Relaxed surfaces of Ga6BiLiO12 (R-3)

Miller indices refer to the conventional cell with roughly a = 8.8 Å, c = 9.8 Å. A slab's termination, or an adsorbate's site, needn't be the most stable one. Unless it was free, the lattice is the bulk crystal's, which may come from another functional.

A (21-34) slab (6 Bi, 36 Ga, 6 Li and 72 O atoms), relaxed in r2SCAN+rVV10 with the first 42 atoms held:
120
Lattice="5.9771 0 0 0.35 19.0634 0 0 0 25.0905" pbc="T T F"
O 1.716 18.031 10.374
Ga 6.108 8.139 11.048
O 3.736 11.242 10.973
Ga 3.835 4.695 11.085
O 0.557 1.566 11.259
O 4.894 13.713 11.301
O 5.838 6.215 11.447
O 1.95 4.263 11.52
O 3.251 15.531 11.516
Li 2.464 2.268 11.609
Ga 2.342 10.024 11.641
Bi 5.627 11.799 11.609
Ga 2.935 13.575 11.578
O 2.977 0.273 11.699
O 2.026 8.068 11.702
O 5.416 17.384 11.772
O 0.383 9.886 11.917
O 4.37 2.97 11.96
Ga 1.442 18.904 12.133
O 1.541 12.357 12.246
Ga 5.146 15.46 12.171
O 3.561 5.568 12.845
Ga 5.933 2.465 12.92
Ga 4.01 18.084 12.957
O 0.732 14.955 13.131
O 4.719 8.039 13.173
O 5.663 0.541 13.319
Ga 2.76 7.901 13.449
O 3.076 9.857 13.388
O 2.125 17.652 13.392
Ga 2.167 4.35 13.513
Bi 5.452 6.126 13.481
Li 2.639 15.657 13.481
O 1.851 2.394 13.574
O 5.241 11.71 13.643
O 3.152 13.662 13.57
O 0.208 4.212 13.789
O 4.545 16.36 13.831
Ga 4.972 9.786 14.042
Ga 1.267 13.23 14.005
O 1.366 6.684 14.117
O 3.736 18.957 14.716
O 3.694 3.17 6.946
Bi 5.482 4.142 7.156
Li 4.328 12.861 7.177
O 5.989 9.078 7.43
O 2.159 11.159 7.549
Ga 0.699 0.446 7.612
O 4.561 6.064 7.562
O 6.151 13.474 7.555
O 6.216 17.96 7.578
O 0.605 2.242 7.717
O 3.618 11.205 7.735
O 2.97 7.971 7.781
O 2.442 0.491 8.024
Ga 2.414 2.754 8.13
Ga 1.676 9.255 8.051
O 3.611 14.363 8.072
Ga 2.796 6.162 8.21
O 1.695 4.645 8.337
Ga 5.21 7.663 8.257
Ga 5.331 14.889 8.374
Ga 1.218 12.468 8.642
O 4.259 16.473 9.058
O 0.737 7.035 9.313
Ga 4.178 10.384 9.327
O 0.833 15.705 9.257
O 5.888 11.412 9.523
Ga 2.71 15.293 9.48
O 4.746 0.457 9.55
Bi 5.865 17.589 9.625
O 5.364 4.043 9.679
O 2.303 9.754 9.73
Ga 2.834 0.352 9.81
O 3.092 2.328 9.794
O 4.732 8.657 9.895
O 2.077 13.477 9.928
O 3.149 6.023 10.022
Li 2.965 7.857 10.148
Ga 1.01 5.237 10.163
Ga 5.035 2.226 10.28
Ga 6.044 15.699 14.811
Li 2.137 10.069 14.943
Ga 4.092 12.688 14.928
O 1.953 11.902 15.068
O 3.026 4.448 15.162
O 0.371 9.268 15.195
O 2.01 15.597 15.297
Ga 2.268 17.573 15.281
O 2.799 8.172 15.36
O 5.715 13.882 15.411
Bi 5.214 0.336 15.466
O 0.356 17.468 15.54
Ga 2.393 2.632 15.611
O 5.192 6.513 15.568
O 4.269 2.22 15.833
Ga 0.925 7.541 15.764
O 4.365 10.89 15.778
O 0.843 1.452 16.033
Ga 3.884 5.457 16.448
Ga 5.748 3.036 16.717
Ga 5.869 10.262 16.834
O 3.407 13.28 16.753
Ga 2.306 11.763 16.88
O 1.491 3.562 17.018
Ga 3.426 8.67 17.039
Ga 2.688 15.171 16.96
O 2.66 17.434 17.066
O 2.132 9.954 17.31
O 1.484 6.721 17.355
O 4.497 15.683 17.374
O 4.929 4.452 17.535
O 2.943 6.766 17.541
O 0.541 11.861 17.529
Ga 4.403 17.479 17.478
O 5.213 19.028 17.512
O 5.09 8.847 17.66
Li 0.774 5.064 17.914
Bi 5.597 13.783 17.934
O 1.408 14.755 18.144

A (10-11) slab (4 Bi, 24 Ga, 4 Li and 48 O atoms), relaxed in r2SCAN+rVV10 with the first 32 atoms held:
80
Lattice="8.3283 0 0 0 8.5758 0 0 0 26.4037" pbc="T T F"
Ga 0.439 1.584 11.034
Ga 4.603 5.872 11.034
Li 3.787 0 11.296
Li 7.951 4.288 11.296
Ga 2.972 2.704 11.559
Ga 7.136 6.992 11.559
O 2.051 0.971 11.837
O 4.716 1.756 11.849
O 6.215 5.259 11.837
O 0.552 6.044 11.849
O 7.577 0.78 12.379
O 3.413 5.068 12.379
Ga 6.364 2.333 12.603
Ga 2.2 6.621 12.603
O 7.88 3.503 13.202
O 3.716 7.791 13.202
O 2.581 2.701 13.503
O 6.745 6.989 13.503
Ga 2.59 0.749 13.756
Ga 6.754 5.037 13.756
O 5.545 3.481 13.976
O 1.381 7.768 13.976
Bi 7.826 0 14.282
Bi 3.662 4.288 14.282
O 5.943 0.807 14.589
O 1.778 5.095 14.589
Ga 0.569 3.539 14.809
Ga 4.734 7.826 14.809
O 0.578 1.587 15.061
O 4.742 5.875 15.061
O 3.608 0.785 15.363
O 7.772 5.073 15.363
O 3.974 8.046 7.226
O 1.385 8.292 7.29
O 5.966 3.859 7.517
O 2.446 2.599 7.686
O 6.699 7.017 7.669
Ga 2.857 0.749 7.886
Bi 3.907 4.224 7.987
Bi 7.963 0.019 8.19
Ga 6.675 5.31 8.362
O 6.15 0.878 8.59
O 2.054 5.101 8.63
Ga 5.01 7.831 8.734
Ga 1.132 3.443 8.949
O 4.941 5.828 9.118
O 0.568 1.639 9.152
O 8.108 4.814 9.346
O 3.846 0.748 9.501
Ga 5.35 1.938 10.02
O 4.151 3.439 9.958
Ga 1.263 6.163 10.012
O 0.028 7.63 9.988
O 5.569 7.587 10.723
O 6.98 2.559 10.791
O 1.393 3.322 10.828
O 2.862 6.824 10.759
Ga 5.094 1.869 15.995
Ga 0.844 6.194 16.01
O 4.018 3.442 16.243
O 8.057 7.706 16.19
O 6.873 1.984 16.674
O 1.198 3.537 16.699
O 5.151 7.659 16.683
Ga 4.417 5.882 16.953
O 2.583 6.193 17.04
Ga 0.419 1.869 17.149
Li 3.31 8.529 17.261
Li 7.184 4.236 17.709
Ga 6.847 7.003 17.689
O 1.943 1.137 17.777
O 4.636 1.558 17.929
Ga 3.078 2.583 17.86
O 0.124 5.818 17.856
O 5.817 5.447 17.951
Ga 1.633 4.893 18.128
Ga 6.373 1.332 18.511
O 7.711 2.586 18.714
O 6.914 8.285 18.945
O 2.82 3.947 19.012
